Relaxed structures: Ta3Sr on amorphous SiO2

The learned potential PET-MAD made the oxide and the electrode by melting and quenching. DFT then relaxed the atoms toward forces of 0.1 eV/Å.

A periodic stack of oxide and electrode (O68Si34Sr11Ta33), relaxed in r2SCAN:
146
Lattice="10.5 0 0 0 10.5 0 0 0 25.7605" pbc="T T T"
Si 2.542 7.539 0.036
O 8.54 3.656 0.249
O 2.134 5.968 0.184
O 6.752 8.207 0.162
O 9.246 9.228 0.269
Si 5.301 8.936 0.42
Si 3.123 2.838 0.637
O 6.699 1.861 1.025
Si 8.12 8.351 1.031
O 1.97 8.476 1.237
O 8.854 6.929 1.445
O 2.467 1.629 1.483
Si 8.079 2.623 1.45
O 3.711 3.92 1.696
O 9.193 1.471 1.82
O 5.098 9.18 2.006
O 7.626 8.895 2.486
O 0.236 9.783 2.649
Si 1.736 9.088 2.729
O 7.755 3.44 2.827
Si 9.98 0.697 3.029
Si 9.028 6.617 3.011
Si 2.257 1.415 3.073
Si 6.151 9.098 3.229
Si 3.83 3.922 3.303
O 2.642 10.344 3.285
O 0.714 1.65 3.518
O 9.967 5.345 3.558
O 2.161 7.846 3.715
O 5.352 3.843 3.775
O 3.126 5.28 3.833
O 7.608 6.453 3.783
O 3.096 2.563 3.873
O 9.906 7.648 4.004
O 6.387 10.456 4.038
Si 6.858 3.453 4.191
O 9.008 0.495 4.308
O 5.522 8.053 4.265
Si 2.694 6.622 4.636
Si 10.329 6.306 4.874
Si 7.51 0.579 5.018
O 7.007 2.111 5.04
O 7.284 4.482 5.363
Si 7.575 6.053 5.372
O 1.313 6.133 5.475
O 3.783 6.963 5.755
Si 5.202 7.926 5.931
O 9.137 6.179 6.007
O 6.548 6.871 6.276
O 7.701 10.499 6.484
Sr 10.083 0.265 7.094
Sr 1.966 3.884 7.191
Sr 6.563 9.516 8.451
Sr 9.334 6.469 8.709
Sr 6.928 3.03 8.752
Sr 2.779 8.11 9.061
Ta 10.262 2.527 9.639
Ta 2.175 1.631 9.778
Ta 3.844 3.883 10.04
Ta 10.366 10.446 10.653
Ta 1.131 4.51 10.791
Ta 5.598 5.805 10.801
Ta 4.509 1.118 10.859
Ta 7.307 0.434 11.709
Ta 7.95 8.065 11.714
Ta 8.621 5.304 11.778
Ta 0.234 7.444 11.8
Ta 5.126 8.756 11.808
Ta 6.408 3.222 12.12
Ta 3.008 6.575 12.093
Ta 2.322 9.563 12.091
Ta 9.37 2.511 12.225
Ta 1.619 1.787 12.469
Ta 3.714 3.908 12.619
Ta 9.944 10.135 13.284
Ta 5.87 6.119 13.371
Ta 4.578 0.999 13.497
Ta 0.718 4.684 13.472
Ta 6.826 9.246 13.978
Ta 9.031 6.951 14.055
Ta 7.528 1.472 14.257
Ta 8.214 4.211 14.28
Ta 3.989 8.501 14.334
Ta 1.291 7.685 14.377
Ta 1.98 0.038 14.78
Ta 10.433 2.087 14.755
Ta 5.428 3.583 14.806
Ta 3.285 5.661 14.803
Ta 2.651 2.814 14.949
Sr 0.159 4.973 16.73
Sr 9.45 9.696 16.669
Sr 5.128 0.594 16.83
Sr 6.309 6.641 16.792
Sr 2.871 7.965 17.693
O 3.948 9.875 19.019
O 4.876 7.066 19.14
O 3.839 2.072 19.526
O 4.723 4.57 19.502
Si 5.531 9.108 19.555
O 8.296 0.768 19.653
O 10.196 9.289 19.695
O 1.827 0.371 20.026
Si 3.453 0.579 20.034
O 5.89 0.252 20.155
Si 4.72 3.194 20.326
Si 4.952 5.98 20.318
O 6.3 2.749 20.372
Si 6.999 1.314 20.535
Si 8.972 10.07 20.53
Si 0.788 9.943 20.799
O 4.872 8.652 21.116
O 7.897 9.043 21.178
O 6.322 5.686 21.27
O 3.733 6.039 21.433
O 10.077 0.22 21.577
O 3.869 0.52 21.606
O 4.085 3.489 21.813
O 1.453 8.899 21.847
O 7.667 1.258 22.019
Si 4.571 9.723 22.304
Si 3.8 4.904 22.605
Si 7.299 8.818 22.698
Si 6.521 5.822 22.92
O 6.057 9.853 23.005
O 6.665 7.408 23.064
O 8.927 3.077 23.441
Si 1.824 9.084 23.432
O 3.411 9.466 23.442
Si 7.988 1.77 23.509
O 2.429 4.943 23.464
O 5.119 5.235 23.534
O 8.665 8.912 23.558
O 7.776 5.252 23.837
O 0.619 9.96 24.141
O 6.545 2.004 24.205
O 1.809 7.773 24.361
O 8.828 0.781 24.469
Si 8.927 4.284 24.521
Si 9.537 9.843 24.543
O 10.437 4.938 24.611
Si 1.566 4.873 24.851
Si 5.744 1.499 25.516
O 4.351 2.314 25.505
O 1.934 3.439 25.5
O 5.359 10.424 25.537
O 4.128 7.923 25.689

A periodic stack of oxide and electrode (O68Si34Sr11Ta33), relaxed in r2SCAN:
146
Lattice="10.5 0 0 0 10.5 0 0 0 25.8868" pbc="T T T"
O 4.329 0.656 0.066
O 1.754 6.279 0.294
O 3.217 4.084 0.69
O 5.828 9.002 0.665
Si 7.261 8.272 0.838
O 8.39 9.416 1.095
Si 4.793 10.108 1.179
O 0.006 7.99 1.446
Si 1.01 6.741 1.678
O 3.456 9.329 1.666
O 0.098 0.22 1.856
O 2.251 1.823 1.936
O 7.192 7.132 1.97
Si 9.739 9.338 1.978
Si 3.124 3.196 2.06
O 5.564 0.426 2.349
O 0.309 5.39 2.278
O 4.64 7.111 2.512
Si 0.896 1.324 2.74
O 4.564 2.848 2.741
O 2.081 7.297 2.761
Si 3.454 8.143 2.778
O 0.141 2.764 3.033
O 2.389 4.095 3.243
Si 6.121 6.853 3.201
Si 5.409 1.603 3.426
Si 0.74 4.252 3.359
O 9.269 9.244 3.512
O 6.087 5.457 3.907
O 6.802 2.174 3.995
O 1.25 0.588 4.143
O 6.347 8.101 4.24
O 3.615 8.902 4.187
O 4.456 0.996 4.63
O 9.33 6.885 4.562
O 8.415 4.227 4.866
O 0.398 4.786 4.854
Si 9.318 8.48 4.919
Sr 4.418 4.422 5.091
Si 4.01 10.04 5.245
Si 7.534 2.914 5.313
Si 9.418 5.431 5.329
O 0.201 9.044 5.649
Si 1.063 10.47 5.653
Si 6.454 8.143 5.901
O 8.079 8.826 5.938
O 8.402 1.799 6.132
O 2.632 10.168 6.137
O 6.295 3.365 6.25
O 5.267 9.526 6.176
O 0.342 1.017 6.599
O 9.356 5.752 6.885
Sr 6.345 1.12 7.629
Si 9.567 1.618 7.564
Sr 0.961 4.734 7.801
Sr 6.891 5.268 7.759
Sr 9.257 8.288 8.336
Sr 3.772 8.442 8.254
Ta 3.722 3.269 9.48
Ta 9.208 3.078 9.609
Ta 9.063 0.553 10.229
Ta 3.945 0.724 10.461
Ta 3.937 5.683 10.457
Ta 1.203 1.885 10.611
Ta 9.225 5.744 10.776
Ta 6.647 1.912 10.899
Ta 1.211 7.107 10.88
Ta 6.71 7.102 10.923
Ta 1.159 9.715 10.905
Ta 6.387 9.768 10.907
Ta 6.409 4.492 11.013
Ta 1.357 4.475 11.102
Ta 3.857 8.464 11.772
Ta 3.919 3.191 12.095
Ta 9.102 8.345 12.055
Ta 9.192 3.183 12.208
Ta 2.622 0.452 12.929
Ta 7.857 0.52 13.135
Ta 10.485 0.611 13.195
Ta 2.647 5.994 13.187
Ta 5.196 0.645 13.31
Ta 5.176 5.699 13.304
Ta 7.838 5.892 13.257
Ta 0.008 5.575 13.397
Ta 1.361 8.444 13.579
Ta 6.462 8.482 13.566
Ta 1.339 3.083 13.714
Ta 6.59 3.175 13.823
Ta 3.893 8.518 14.438
Ta 9.262 2.799 14.742
Ta 4.053 3.156 14.692
Sr 9.179 8.466 15.594
Sr 1.897 0.64 16.123
Sr 1.671 5.121 16.424
Sr 6.299 0.921 16.473
Sr 6.232 5.503 16.485
O 0.657 3.633 18.489
O 2.904 2.601 19.39
O 5.348 1.204 19.48
O 6.428 5.993 19.495
O 0.853 0.947 19.613
Si 1.305 2.519 19.598
O 8.919 4.65 19.667
O 0.523 8.7 19.674
Si 0.029 4.523 19.765
Si 4.365 2.46 20.04
O 0.643 6.019 20.021
O 5.15 3.849 20.158
Si 7.922 5.819 20.222
O 8.807 7.175 20.205
Si 10.414 7.407 20.475
Si 0.694 10.101 20.537
O 0.665 3.428 20.821
Si 5.702 5.208 20.823
Si 5.316 0.543 21.018
O 4.608 9.598 21.203
O 9.801 10.141 21.403
O 4.251 1.724 21.508
O 1.993 9.929 21.497
O 7.181 5.215 21.577
O 6.714 0.652 21.822
O 4.562 5.768 21.81
O 0.042 7.771 22.076
Si 3.334 9.384 22.229
Si 9.606 9.02 22.604
O 3.215 7.826 22.657
O 8.142 8.344 22.772
O 0.446 1.913 23.038
Si 4.249 6.665 23.15
Si 6.838 0.793 23.455
O 5.657 7.391 23.519
O 3.663 10.224 23.564
O 8.311 1.379 23.841
O 5.545 1.656 23.943
Si 6.968 8.264 23.903
O 10.037 9.909 23.91
Si 9.907 1.052 24.024
O 6.596 9.832 24.102
O 2.849 2.047 24.349
Si 1.3 2.51 24.344
O 3.583 5.745 24.343
Si 4.097 1.032 24.412
O 1.437 4.111 24.634
O 0.201 1.712 25.332
O 7.572 7.636 25.258
Si 2.525 5.063 25.422

A periodic stack of oxide and electrode (O68Si34Sr11Ta33), relaxed in r2SCAN:
146
Lattice="10.5 0 0 0 10.5 0 0 0 26.2163" pbc="T T T"
O 0.414 1.838 0.068
Si 1.199 9.316 0.196
O 1.028 5.343 0.396
Si 10.423 6.543 0.465
O 0.739 7.896 0.775
O 3.484 4.437 1.069
O 5.796 8.224 1.143
Si 3.708 2.811 1.196
O 1.411 10.331 1.432
Si 1.023 1.402 1.518
O 9.284 6.43 1.633
O 2.347 2.244 1.861
O 4.952 2.296 2.098
O 6.493 0.096 2.326
Si 6.285 8.991 2.479
O 10.409 1.621 2.659
O 7.678 8.219 2.999
Si 5.853 1.403 3.123
Si 8.872 7.069 3.061
O 5.051 8.798 3.573
O 6.962 2.342 3.815
O 10.287 7.452 3.806
O 9.95 3.845 3.965
O 8.178 5.906 4.005
Si 10.304 2.262 4.133
O 5.02 0.728 4.356
O 1.825 5.587 4.455
Si 4.197 9.85 4.591
O 2.655 10.373 4.58
O 1.183 2.027 4.93
Si 9.072 4.832 4.901
O 9.12 1.596 5.036
Si 0.702 6.705 4.959
O 4.045 3.89 5.184
Si 7.565 2.245 5.392
Si 2.983 5.112 5.492
Sr 6.239 7.168 5.574
Si 1.97 0.848 5.748
O 8.03 3.922 5.733
O 10.093 5.777 5.76
O 1.576 7.756 5.81
O 3.837 6.454 5.89
O 4.229 8.925 5.936
O 3.176 1.66 6.545
Si 3.689 3.189 6.689
Si 3.072 7.831 6.653
O 1.088 0.079 6.821
O 2.464 4.352 6.882
Sr 9.216 0.256 7.328
O 4.737 3.341 7.878
Sr 7.136 3.695 8.216
Sr 1.786 9.411 9.063
Sr 4.277 5.915 9.28
Sr 8.375 7.419 9.658
Sr 4.547 1.559 9.772
Sr 0.605 3.734 10.287
Ta 7.675 0.384 10.822
Ta 10.339 0.185 11.553
Ta 5.898 9.132 11.565
Ta 7.454 3.086 11.682
Ta 0.898 7.78 12.105
Ta 3.916 7.01 12.347
Ta 3.068 9.736 12.429
Ta 4.596 4.025 12.471
Ta 6.534 6.154 12.489
Ta 9.145 5.303 12.743
Ta 2.188 1.807 12.816
Ta 8.551 8.337 12.818
Ta 5.192 1.211 13.022
Ta 9.952 2.527 13.241
Ta 7.923 0.478 13.522
Ta 1.766 4.83 13.603
Ta 0.404 10.095 14.085
Ta 5.779 8.837 14.188
Ta 7.061 3.372 14.287
Ta 10.446 7.103 14.534
Ta 2.656 7.939 14.54
Ta 4.608 5.696 14.713
Ta 3.864 3.036 14.952
Ta 3.272 0.184 15.148
Ta 7.668 6.417 15.058
Ta 1.226 2.324 15.485
Ta 9.788 4.418 15.454
Ta 6.158 0.811 15.635
Ta 8.527 9.094 15.667
Ta 9.095 1.44 15.911
Ta 1.855 5.634 16.154
Ta 0.921 8.906 16.462
Ta 9.726 6.782 17.105
Sr 4.863 8.235 17.353
Sr 6.644 4.04 17.537
Sr 3.447 1.786 18.275
Si 9.245 0.85 18.607
O 5.695 2.38 19.044
O 9.946 2.238 19.325
O 10.225 10.097 19.321
O 7.854 0.789 19.592
O 10.411 7.328 19.729
Si 6.382 1.298 19.986
O 0.518 4.645 19.967
O 5.323 10.472 19.997
Si 10.293 8.884 20.363
Si 10.338 3.224 20.484
Si 0.547 6.114 20.658
O 2.055 6.578 21.078
O 3.754 8.633 21.078
O 8.91 8.841 21.181
O 1.107 8.973 21.372
Si 4.985 9.647 21.365
O 0.921 2.476 21.48
O 9.102 3.701 21.476
O 6.366 1.803 21.576
Si 2.393 8.029 21.743
O 6.313 8.826 21.804
O 10.164 6.016 22.033
Si 7.843 8.884 22.353
O 4.542 0.228 22.506
Si 9.517 4.683 22.716
Si 5.449 1.549 22.88
Si 0.8 2.463 23.096
O 8.063 10.221 23.225
O 4.58 2.846 23.329
O 8.076 7.632 23.323
O 2.681 7.84 23.336
O 0.177 3.903 23.553
O 10.324 1.321 23.672
O 8.297 5.097 23.701
O 2.204 2.1 23.778
O 6.225 1.199 24.257
Si 3.413 2.907 24.453
Si 8.236 6.535 24.467
Si 7.443 0.233 24.626
O 2.846 4.388 24.765
Si 3.303 7.974 24.826
O 4.895 8.234 24.793
Si 10.091 0.927 25.214
O 9.632 6.662 25.281
O 0.035 9.884 25.442
O 8.512 1.072 25.49
O 6.989 6.761 25.49
O 7.069 9.444 25.517
O 2.576 9.202 25.58
O 3.114 6.688 25.786
Si 6.171 8.141 25.78
O 3.868 2.263 25.881
Si 2.595 5.212 26.142

A periodic stack of oxide and electrode (O68Si34Sr11Ta33), relaxed in r2SCAN:
146
Lattice="10.5 0 0 0 10.5 0 0 0 25.4785" pbc="T T T"
Si 1.717 2.423 0.099
Si 7.661 4.066 0.287
O 6.377 5.043 0.286
O 3.618 8.716 0.476
Si 4.889 5.387 0.811
O 0.412 3.011 0.873
O 7.303 2.647 0.982
O 8.92 4.763 1.027
O 2.914 2.251 1.153
O 8.56 9.191 1.495
Si 10.319 4.288 1.675
O 0.932 5.468 1.664
O 4.806 6.719 1.709
O 4.432 4.217 1.796
Si 3.823 7.973 1.936
Si 3.918 2.788 2.293
O 5.22 1.801 2.394
Si 6.762 2.298 2.446
O 2.361 7.527 2.479
O 10.174 7.509 2.684
Si 1.041 6.657 2.768
Si 9.419 8.922 2.844
O 4.56 8.914 3.008
O 0.098 10.033 3.051
O 7.775 1.227 3.159
O 10.024 3.982 3.248
O 6.796 3.683 3.338
O 3.219 3.016 3.722
O 8.459 9.032 4.145
O 1.029 5.933 4.236
O 1.768 1.065 4.477
Si 0.589 10.495 4.532
Si 0.154 4.608 4.619
Si 4.758 9.053 4.614
Si 8.274 1.163 4.71
O 4.681 0.151 4.916
Si 6.892 3.562 4.941
Si 2.396 2.477 5.022
O 9.767 0.755 5.153
O 6.142 8.451 5.211
O 8.253 2.712 5.252
O 1.088 3.46 5.268
O 3.546 8.301 5.359
O 1.013 9.22 5.438
O 5.682 2.594 5.456
Si 7.741 8.478 5.542
O 7.127 0.463 5.592
O 8.282 6.957 5.643
O 6.851 4.872 5.838
O 9.585 4.899 5.792
Si 5.614 1.008 5.903
O 3.144 2.432 6.407
Si 2.454 8.99 6.457
Si 8.213 5.599 6.625
O 8.315 9.13 6.907
Sr 9.891 2.74 7.223
Sr 10.401 7.725 7.319
O 5.241 0.941 7.452
Sr 5.165 3.624 7.759
Sr 2.758 1.01 8.392
Sr 4.207 7.413 8.716
Ta 8.202 9.745 8.923
Ta 5.948 0.275 9.282
Ta 8.389 5.618 9.333
Ta 7.932 2.563 10.172
Ta 10.23 0.658 10.275
Ta 0.154 3.474 10.341
Ta 0.733 6.003 10.299
Ta 9.509 8.117 10.683
Ta 2.928 4.149 10.789
Ta 6.008 4.826 10.936
Ta 1.724 8.97 10.903
Ta 6.812 7.54 11.033
Ta 5.056 2.029 11.067
Ta 4.403 9.562 11.368
Ta 7.502 10.449 11.734
Ta 2.082 1.449 12.042
Ta 8.845 5.141 12.023
Ta 3.917 6.661 12.104
Ta 9.62 2.112 12.563
Ta 0.827 7.091 12.831
Ta 6.913 2.818 12.927
Ta 1.17 4.228 12.939
Ta 10.414 9.955 12.902
Ta 4.155 3.833 13.094
Ta 8.409 7.973 13.418
Ta 4.889 0.774 13.493
Ta 6.467 5.775 13.584
Ta 5.743 8.619 13.588
Ta 2.647 9.321 13.563
Ta 8.05 0.296 14.397
Ta 8.826 3.666 14.52
Ta 9.942 5.886 14.725
Ta 0.009 8.548 15.118
Sr 1.307 1.788 15.394
Sr 2.968 6.204 15.652
Sr 5.99 3.37 16.269
Sr 4.563 10.159 16.764
Sr 7.567 6.992 16.886
O 6.707 5.039 17.976
Si 3.683 3.39 18.218
O 2.269 2.979 19.05
Si 6.39 4.43 19.402
O 10.158 3.389 19.598
O 4.821 3.961 19.564
O 7.452 3.198 19.683
Si 1.212 3.79 19.995
O 1.478 5.342 20.016
Si 8.872 2.749 20.326
Sr 3.59 6.101 20.271
O 9.107 1.129 20.397
O 0.098 9.342 20.541
O 6.477 5.647 20.575
O 8.64 7.255 20.575
Si 9.825 0.082 21.375
Si 9.684 8.232 21.351
O 1.438 3.162 21.538
Si 7.465 6.549 21.486
O 8.761 3.175 21.871
O 8.83 9.462 22.082
O 6.672 7.748 22.253
O 10.496 7.353 22.441
O 0.191 0.741 22.589
O 8.167 5.655 22.615
O 2.536 5.226 22.725
Si 1.45 3.986 22.906
Si 8.899 4.272 23.011
O 10.466 4.525 23.292
O 3.371 7.547 23.477
Si 6.392 8.53 23.646
O 5.053 9.525 23.585
O 1.136 9.141 23.921
Si 2.782 6.146 24.038
Si 0.391 7.7 23.984
Si 0.494 0.118 24.073
O 2.033 3.317 24.264
O 8.119 3.69 24.28
Si 4.277 8.416 24.512
O 7.495 9.294 24.489
O 1.339 6.569 24.634
O 5.645 7.499 24.688
O 1.516 0.967 24.943
O 9.602 7.848 24.943
O 9.657 0.015 24.968
O 3.777 5.48 25.099
Si 8.815 9.206 25.382

A periodic stack of oxide and electrode (O68Si34Sr11Ta33), relaxed in r2SCAN:
146
Lattice="10.5 0 0 0 10.5 0 0 0 25.6697" pbc="T T T"
O 1.336 1.534 0.434
Si 0.404 2.88 0.454
O 4.881 7.425 0.575
O 7.212 9.622 0.717
O 0.88 4.375 0.783
O 0.887 9.434 0.885
O 0.291 6.883 1.041
Si 5.768 4.684 1.401
O 9.704 2.615 1.528
O 7.064 5.733 1.617
O 4.275 5.244 1.736
Si 4.061 6.859 1.839
Si 1.094 8.076 1.761
O 2.606 7.52 1.858
Si 7.546 9.695 2.334
O 9.139 9.872 2.438
O 6.34 3.752 2.657
Si 7.466 4.93 3.014
Si 9.837 3.041 3.089
O 6.928 0.433 3.234
O 4.755 7.262 3.226
O 7.077 8.372 3.171
O 0.986 0.424 3.267
O 8.962 4.408 3.29
O 0.542 8.379 3.26
O 0.966 3.133 3.406
Si 10.325 9.82 3.54
Si 6.16 7.323 3.999
Si 1.434 1.726 4.119
O 9.375 1.887 4.073
O 6.996 5.935 4.199
O 3.035 1.593 4.271
Si 6.84 0.756 4.835
O 5.477 1.598 5.138
O 9.767 10.049 5.051
Si 3.971 1.064 5.482
O 5.645 7.612 5.532
O 0.768 1.701 5.625
Si 9.605 1.122 5.674
O 4.098 9.911 5.681
O 6.697 9.868 5.681
O 7.929 1.478 5.798
Si 5.411 9.066 6.258
O 3.507 1.661 6.882
O 9.769 0.834 7.327
Sr 2.031 3.657 7.285
O 5.474 8.829 7.829
Sr 5.949 1.726 7.888
Sr 1.873 0.08 8.073
Sr 5.514 6.237 8.067
Sr 8.977 9.072 8.538
Ta 9.488 2.007 9.029
Ta 9.762 4.796 9.842
Ta 4.441 3.828 10.144
Ta 7.172 3.761 10.153
Ta 2.209 5.669 10.344
Si 7.749 0.865 10.434
Ta 1.172 2.888 10.435
Sr 5.486 9.133 10.405
Ta 3.167 1.231 10.927
Ta 0.105 0.339 11.094
Ta 0.104 7.444 11.418
Ta 2.387 8.985 11.451
Ta 4.891 6.131 11.781
Ta 8.271 5.82 11.934
Ta 5.739 1.691 11.985
Ta 8.888 2.638 12.002
Ta 0.375 4.616 12.424
Ta 3.21 3.717 12.472
Ta 6.341 4.083 12.982
Ta 2.275 6.49 13.048
Ta 0.979 1.809 13.189
Sr 8.193 9.535 13.331
Ta 3.484 0.265 13.382
Ta 1.381 8.983 13.882
Ta 10.164 6.718 14.18
Ta 4.183 8.105 14.23
Ta 6.899 6.488 14.406
Ta 7.209 2.029 14.471
Ta 8.978 4.198 14.485
Ta 4.358 5.41 14.481
Ta 4.37 2.592 14.798
Ta 1.745 4.167 14.825
Ta 6.529 4.18 16.105
Ta 2.239 6.787 16.069
Si 0.029 5.227 16.352
Sr 5.593 10.323 16.448
Sr 1.851 0.725 16.461
Ta 3.726 4.323 16.843
Ta 5.247 6.583 16.823
Sr 8.712 7.397 17.328
Sr 9.285 2.689 17.659
O 7.426 4.191 18.048
O 1.825 7.081 18.044
O 1.088 2.082 18.284
O 6.072 6.387 18.699
Si 7.022 5.198 19.247
Si 1.847 6.693 19.581
Si 1.195 1.587 19.776
O 8.38 6.027 19.759
O 2.188 0.27 19.919
O 2.654 5.269 19.906
O 9.267 8.49 19.908
O 10.156 0.866 20.02
O 0.388 6.458 20.303
O 2.479 8.041 20.302
O 6.567 4.244 20.503
Si 9.39 6.961 20.614
Si 9.658 9.929 20.673
O 1.676 2.842 20.776
Si 2.061 9.475 20.903
Si 2.734 4.092 21.057
O 4.205 3.369 21.155
O 8.221 10.232 21.361
O 0.502 9.453 21.455
Si 5.79 3.289 21.55
O 6.433 1.746 21.668
O 9.022 6.91 22.198
O 2.968 9.77 22.211
Si 7.603 0.834 22.373
O 2.481 4.96 22.446
O 8.886 1.772 22.752
O 5.984 3.863 23.038
O 1.873 7.604 23.129
Si 2.676 6.208 23.464
Si 2.364 9.116 23.563
O 4.242 6.622 23.695
O 7.278 0.066 23.792
Si 8.796 6.666 23.805
O 7.611 5.582 24.102
O 1.242 10.119 24.135
O 6.053 8.438 24.222
Si 9.111 2.029 24.33
Si 6.859 4.156 24.349
O 10.106 5.95 24.44
O 8.535 8.147 24.481
O 10.364 3.008 24.59
Si 4.673 7.829 24.706
O 3.509 8.959 24.685
O 7.804 2.894 24.776
Si 7.337 9.237 24.778
O 2.158 5.854 24.951
O 9.581 0.646 25.144
Si 0.63 0.159 25.528
O 5.774 4.204 25.553
Si 0.694 5.76 25.622

A periodic stack of oxide and electrode (O68Si34Sr11Ta33), relaxed in r2SCAN:
146
Lattice="10.5 0 0 0 10.5 0 0 0 24.3364" pbc="T T T"
Si 6.211 5.533 0.225
Si 3.355 6.457 0.193
O 2.412 5.135 0.294
O 5.066 10.194 0.328
Si 3.713 0.633 0.411
O 7.607 0.181 0.619
O 8.665 3.322 0.719
O 4.81 6.065 0.823
Si 10.392 7.739 0.938
O 2.535 10.148 0.905
O 8.766 7.758 1.062
O 0.257 6.19 1.202
O 2.852 7.548 1.252
O 3.643 1.938 1.365
Si 1.31 5.019 1.497
O 7.197 5.469 1.529
O 0.498 3.628 1.656
Si 2.285 8.915 1.911
O 0.674 8.684 2.006
Si 7.969 0.685 2.13
Si 9.524 3.045 2.118
Si 7.935 6.811 2.086
O 9.43 1.395 2.182
O 6.916 1.761 2.732
O 6.64 7.658 2.664
Si 3.693 2.329 2.919
O 2.181 5.223 2.876
O 4.929 3.471 3.157
O 7.925 9.946 3.201
O 8.937 6.513 3.289
O 3.092 9.117 3.273
O 2.29 2.742 3.57
O 9.039 3.612 3.556
O 4.546 1.212 3.725
Sr 4.645 5.942 3.659
Si 6.943 8.795 3.801
Si 5.847 2.227 3.864
Si 1.982 4.229 4.209
O 5.569 9.404 4.306
Si 3.958 9.156 4.665
O 0.534 4.491 4.781
Si 9.022 6.965 4.861
O 7.773 8.06 4.986
O 10.444 7.658 5.144
O 3.2 4.629 5.154
O 6.384 2.432 5.339
Si 9.525 3.942 5.254
O 3.957 7.647 5.272
O 8.705 5.508 5.577
O 3.38 10.249 5.639
Sr 8.001 0.578 6.099
Si 0.239 8.049 6.807
Ta 3.42 4.59 7.19
Ta 5.638 3.049 7.326
Ta 3.791 7.211 7.321
Ta 3.169 10.374 7.584
Ta 9.889 2.934 7.836
Ta 8.678 5.432 7.853
Ta 0.917 5.585 7.945
Ta 0.378 0.173 8.149
Ta 6.337 8.68 8.162
Ta 8.985 8.254 8.576
Ta 2.198 2.637 8.701
Ta 5.781 5.661 8.671
Ta 1.706 8.291 8.901
Ta 5.303 0.807 8.963
Ta 7.437 3.212 9.263
Ta 8.193 0.368 9.419
Ta 4.369 8.455 9.754
Ta 2.859 5.679 9.93
Ta 4.626 3.356 9.997
Ta 2.605 0.321 10.295
Ta 0.046 4.288 10.402
Ta 0.017 1.721 10.546
Ta 0.002 6.839 10.557
Ta 10.373 9.515 10.778
Sr 7.389 8.064 11.47
Ta 2.415 2.973 11.603
Ta 2.429 8.219 11.705
Ta 8.302 3.144 11.896
Sr 5.412 0.772 12.342
Sr 5.23 5.398 12.55
Ta 1.589 5.613 12.675
Ta 1.363 0.347 12.825
Ta 9.119 0.612 12.759
Ta 9.428 5.474 12.859
Ta 0.122 8.128 13.204
Ta 0.185 3.023 13.268
Sr 3.181 8.278 14.897
Sr 3.129 2.904 15.034
Sr 7.647 2.98 15.329
Sr 6.976 9.713 15.847
Sr 0.116 0.292 15.966
Sr 0.111 5.966 15.96
O 7.187 1.214 17.223
O 9.153 2.193 18.481
Si 7.53 1.824 18.652
O 1.338 2.238 18.844
Si 7.095 8.668 18.829
O 6.68 3.219 18.883
O 4.062 2.88 19.025
O 6.736 7.061 19.075
O 1.007 6.087 19.403
Si 10.337 2.394 19.538
O 5.833 9.537 19.719
Si 2.679 2.501 19.774
Si 5.37 3.547 19.77
O 5.152 5.14 19.856
O 7.346 1.112 20.114
O 10.214 3.885 20.192
O 8.116 9.101 20.179
Si 6.143 6.32 20.357
Si 0.989 4.815 20.501
O 2.876 7.496 20.541
O 2.266 3.825 20.634
O 2.981 1.193 20.655
O 10.235 1.298 20.691
Si 1.328 7.109 20.683
Si 6.974 10.137 20.73
O 0.489 8.408 21.106
O 7.345 5.614 21.213
O 5.439 2.995 21.311
O 5.356 7.352 21.337
Si 3.899 7.891 21.728
O 1.034 5.865 21.752
Si 2.881 0.375 22.036
O 3.688 9.475 21.975
Si 10.391 0.917 22.244
O 8.877 7.495 22.243
O 1.333 0.233 22.432
Si 10.011 8.599 22.41
O 6.675 10.177 22.361
O 7.823 2.91 22.468
Si 8.129 6.13 22.53
O 9.444 10.127 22.538
Si 6.233 3.006 22.713
O 10.186 2.28 23.127
O 9.138 4.969 23.094
O 3.471 7.076 23.066
O 3.457 1.225 23.267
Si 9.008 3.375 23.469
O 6.974 6.561 23.598
O 5.943 1.783 23.688
O 5.864 4.26 23.663
O 0.305 8.229 23.786
Si 6.388 0.252 23.867
